Relaxed surfaces of LuSnNi4 (F-43m)

Miller indices refer to the conventional cell with roughly a = 6.9 Å. A slab's termination, or an adsorbate's site, needn't be the most stable one. Unless it was free, the lattice is the bulk crystal's, which may come from another functional.

A (100) slab (10 Lu, 40 Ni and 10 Sn atoms), relaxed in r2SCAN:
60
Lattice="6.9268 0 0 0 6.9268 0 0 0 32.5571" pbc="T T F"
Lu 0 0 7.887
Ni 4.449 0.643 8.646
Ni 6.286 2.478 8.642
Ni 0.641 4.449 8.642
Ni 2.478 6.284 8.646
Sn 2.031 2.029 8.984
Sn 4.896 4.898 8.984
Ni 4.351 2.582 10.111
Ni 2.576 4.345 10.111
Ni 6.07 0.862 10.389
Ni 0.856 6.065 10.389
Lu 3.463 0 11.067
Lu 0 3.463 11.064
Ni 2.603 2.594 11.871
Ni 4.324 4.333 11.871
Ni 0.865 0.856 12.027
Ni 6.062 6.071 12.027
Sn 5.177 1.749 12.829
Sn 1.75 5.178 12.829
Ni 2.632 0.897 13.686
Ni 0.897 2.632 13.666
Ni 6.029 4.295 13.666
Ni 4.295 6.03 13.686
Lu 3.463 3.463 14.55
Lu 0 0 14.553
Ni 4.345 0.846 15.421
Ni 6.084 2.585 15.394
Ni 0.843 4.342 15.394
Ni 2.582 6.081 15.421
Sn 1.733 1.732 16.279
Sn 5.194 5.195 16.279
Ni 4.345 2.617 17.137
Ni 2.582 4.31 17.137
Ni 6.084 0.878 17.163
Ni 0.843 6.048 17.163
Lu 3.463 0 18.008
Lu 0 3.463 18.004
Ni 0.897 0.831 18.891
Ni 2.632 2.567 18.871
Ni 4.295 4.36 18.871
Ni 6.029 6.096 18.891
Sn 5.177 1.715 19.729
Sn 1.75 5.212 19.729
Ni 0.865 2.608 20.53
Ni 6.062 4.319 20.53
Ni 2.603 0.869 20.686
Ni 4.324 6.058 20.686
Lu 0 0 21.493
Lu 3.463 3.463 21.49
Ni 6.07 2.602 22.168
Ni 0.856 4.325 22.168
Ni 4.351 0.882 22.446
Ni 2.576 6.045 22.446
Sn 2.031 1.434 23.573
Sn 4.896 5.493 23.573
Ni 6.286 0.986 23.915
Ni 4.449 2.82 23.911
Ni 2.478 4.107 23.911
Ni 0.641 5.941 23.915
Lu 0 3.463 24.67

A (100) slab (5 Lu, 20 Ni and 5 Sn atoms), relaxed in r2SCAN with the first 15 atoms held:
30
Lattice="4.898 0 0 0 4.898 0 0 0 31.6935" pbc="T T F"
Ni 0 1.221 11.947
Ni 0 3.677 11.947
Sn 2.449 0 12.815
Ni 1.228 2.449 13.683
Ni 3.67 2.449 13.683
Lu 0 0 14.547
Ni 2.449 1.228 15.41
Ni 2.449 3.67 15.41
Sn 0 2.449 16.279
Ni 1.221 0 17.147
Ni 3.677 0 17.147
Lu 2.449 2.449 18.01
Ni 0 1.221 18.874
Ni 0 3.677 18.874
Sn 2.449 0 19.742
Lu 0 0 7.709
Ni 2.449 1.265 8.531
Ni 2.449 3.633 8.531
Sn 0 2.449 9.359
Ni 1.217 0 10.204
Ni 3.681 0 10.204
Lu 2.449 2.449 11.112
Ni 1.233 2.449 20.62
Ni 3.665 2.449 20.62
Lu 0 0 21.479
Ni 2.449 1.235 22.311
Ni 2.449 3.663 22.311
Sn 0 2.449 23.413
Ni 1.181 0 23.869
Ni 3.717 0 23.869

A (111) slab (4 Lu, 16 Ni and 4 Sn atoms), relaxed in r2SCAN with the first 8 atoms held:
24
Lattice="4.898 0 0 -2.449 4.2418 0 0 0 29.7384" pbc="T T F"
Ni 2.449 1.414 12.115
Lu 0 2.828 12.619
Ni 1.221 0.705 14.12
Ni 3.677 0.705 14.12
Ni 2.449 2.832 14.12
Sn 0 2.828 15.618
Ni 0 0 16.114
Lu 2.449 1.414 16.618
Sn 2.449 1.414 7.709
Ni 0 2.828 8.125
Lu 0 0 8.657
Ni 2.449 0.003 10.132
Ni 1.228 2.119 10.132
Ni 3.67 2.119 10.132
Sn 0 0 11.649
Ni 0 1.418 18.119
Ni -1.221 3.533 18.119
Ni 1.221 3.533 18.119
Sn 2.449 1.414 19.584
Ni 0 2.828 20.078
Lu 0 0 20.713
Ni 2.449 0.014 21.956
Ni 1.237 2.114 21.956
Ni 3.661 2.114 21.956

A (110) slab (5 Lu, 20 Ni and 5 Sn atoms), relaxed in r2SCAN with the first 12 atoms held:
30
Lattice="4.898 0 0 0 6.9268 0 0 0 26.2637" pbc="T T F"
Ni 0 2.6 11.297
Ni 2.449 6.063 11.29
Lu 0 0 12.518
Sn 2.449 1.732 12.518
Ni 1.221 4.327 12.518
Ni 3.677 4.327 12.518
Ni 0 2.6 13.739
Ni 2.449 6.063 13.746
Ni 1.228 0.864 14.967
Ni 3.67 0.864 14.967
Lu 2.449 3.463 14.967
Sn 0 5.195 14.967
Sn 2.449 1.871 7.627
Lu 0 6.886 7.627
Ni 1.222 4.31 7.909
Ni 3.676 4.31 7.909
Ni 0 2.45 8.722
Ni 2.449 6.147 8.763
Ni 1.225 0.841 10.066
Ni 3.673 0.841 10.066
Lu 2.449 3.463 10.149
Sn 0 5.227 10.112
Ni 0 2.686 16.136
Ni 2.449 6.089 16.109
Ni 1.24 4.427 17.346
Ni 3.658 4.427 17.346
Lu 0 0.156 17.394
Sn 2.449 2.11 18.146
Ni 0 2.675 18.448
Ni 2.449 6.382 18.361

A (311) slab (5 Lu, 20 Ni and 5 Sn atoms), relaxed in r2SCAN with the first 11 atoms held:
30
Lattice="4.898 0 0 -2.449 8.1224 0 0 0 24.9001" pbc="T T F"
Ni 1.228 2.583 10.755
Ni 3.67 2.583 10.755
Ni 0 6.644 10.75
Sn 2.449 5.169 11.015
Ni 2.449 0.742 11.797
Lu 0 4.43 12.581
Ni 2.449 2.952 12.839
Ni -1.228 7.014 12.844
Ni 1.228 7.014 12.844
Sn 0 1.477 13.103
Ni 2.449 5.173 13.886
Ni 2.449 8.042 7.848
Sn 2.449 0.423 8.377
Lu 2.449 3.601 8.427
Ni 0 2.087 8.72
Ni -1.256 6.2 8.791
Ni 1.256 6.2 8.791
Ni 0 4.371 9.669
Lu 0 0.035 10.48
Lu 2.449 0.738 14.621
Ni 1.231 3.317 14.948
Ni 3.667 3.317 14.948
Ni 2.449 7.376 14.904
Sn 0 5.887 15.228
Ni 0 1.47 15.986
Lu 2.449 5.146 16.805
Ni 0 3.693 16.93
Ni -1.174 7.76 16.85
Ni 1.174 7.76 16.85
Sn 2.449 2.125 17.323

A (331) slab (7 Lu, 28 Ni and 7 Sn atoms), relaxed in r2SCAN with the first 16 atoms held:
42
Lattice="4.898 0 0 2.449 10.675 0 0 0 26.1678" pbc="T T F"
Ni 2.449 0.001 11.391
Ni 3.677 5.335 11.395
Ni 6.119 5.335 11.395
Sn 2.449 2.809 11.99
Ni 2.449 7.307 12.191
Lu 4.898 1.124 12.387
Ni 4.898 3.934 12.98
Ni 3.67 9.268 12.984
Ni 6.126 9.268 12.984
Sn 4.898 6.742 13.579
Ni 2.449 0.565 13.78
Lu 2.449 5.057 13.976
Ni 1.228 2.526 14.573
Ni 3.67 2.526 14.573
Ni 2.449 7.867 14.569
Sn 0 0 15.168
Lu 4.898 0.177 7.771
Ni 4.898 3.098 8.394
Ni 3.67 8.26 8.455
Ni 6.126 8.26 8.455
Sn 4.898 5.784 8.632
Ni 4.898 10.201 9.001
Lu 2.449 3.91 9.157
Ni 2.449 6.628 9.718
Ni 1.22 1.438 9.814
Ni 3.677 1.439 9.814
Sn 2.449 9.558 10.462
Ni 4.898 3.365 10.679
Lu 4.898 7.836 10.834
Ni 4.898 4.523 15.328
Lu 4.898 8.999 15.512
Ni 2.449 1.128 16.078
Ni 3.668 6.492 16.128
Ni 6.128 6.493 16.128
Ni 2.449 8.451 16.974
Lu 4.898 2.352 17.115
Sn 2.449 4.386 17.358
Ni 4.898 5.123 17.644
Ni 3.696 10.399 17.591
Ni 6.1 10.399 17.591
Ni 2.449 1.845 18.23
Sn 4.898 7.76 18.214

A (211) slab (8 Lu, 32 Ni and 8 Sn atoms), relaxed in r2SCAN with the first 18 atoms held:
48
Lattice="4.898 0 0 0 11.9976 0 0 0 25.85" pbc="T T F"
Ni 1.221 10.497 11.16
Ni 3.677 10.497 11.16
Sn 0 1 11.865
Ni 2.449 2.498 11.862
Lu 0 3.999 11.865
Ni 0 8.502 11.865
Ni 1.228 6.497 12.574
Ni 3.67 6.497 12.574
Lu 2.449 0 13.279
Ni 2.449 4.503 13.279
Sn 2.449 8.998 13.279
Ni 0 10.497 13.276
Ni 1.221 2.498 13.988
Ni 3.677 2.498 13.988
Ni 0 0.504 14.693
Sn 0 4.999 14.693
Ni 2.449 6.497 14.69
Lu 0 7.998 14.693
Lu 2.449 4.004 7.638
Sn 2.449 0.984 7.685
Ni 0 2.236 7.761
Ni 2.449 8.432 7.83
Sn 0 8.743 8.347
Ni 1.254 6.43 8.458
Ni 3.644 6.43 8.458
Ni 0 4.462 8.989
Ni 2.449 10.535 8.95
Lu 0 11.827 9.062
Ni 1.239 2.506 9.757
Ni 3.659 2.506 9.757
Lu 2.449 8.083 10.422
Ni 2.449 0.496 10.454
Sn 2.449 5.015 10.463
Ni 0 6.485 10.476
Ni 1.22 10.474 15.406
Ni 3.678 10.474 15.406
Ni 0 2.478 16.049
Sn 2.449 0.976 16.117
Ni 2.449 8.48 16.141
Lu 2.449 4.057 16.22
Ni 1.174 6.519 16.726
Ni 3.724 6.519 16.726
Ni 0 4.445 17.358
Ni 2.449 10.492 17.429
Lu 0 11.911 17.536
Sn 0 8.855 17.591
Ni 1.238 2.391 18.015
Ni 3.66 2.391 18.015
